Relaxed structures: Fm-3m Al(100) on Fm-3m Ca(100)

2 cells of Al(100) on 1 of Ca(100), with [010] along [011]; the film is strained by −1.2% and −1.2% in the plane and +1.5% along its normal. The learned potential PET-MAD placed the film on the substrate, for up to three pairs of terminations. DFT then relaxed up to 6 Å on each side of the interface, with the rest of the substrate held and the rest of the film rigid, and the same atoms of each slab alone.

The strained slab of Fm-3m Al(100) alone (Al12), relaxed in r2SCAN+rVV10:
12
Lattice="3.928 0 0 0 3.928 0 0 0 24" pbc="T T F"
Al 3.917 1.963 6.899
Al 1.953 3.927 6.899
Al 1.953 1.963 8.928
Al 3.917 3.927 8.928
Al 3.916 1.963 10.949
Al 1.952 3.927 10.949
Al 1.952 1.963 13.017
Al 3.916 3.927 13.017
Al 3.915 1.962 15.051
Al 1.951 3.926 15.051
Al 1.953 1.961 17.099
Al 3.917 3.925 17.099
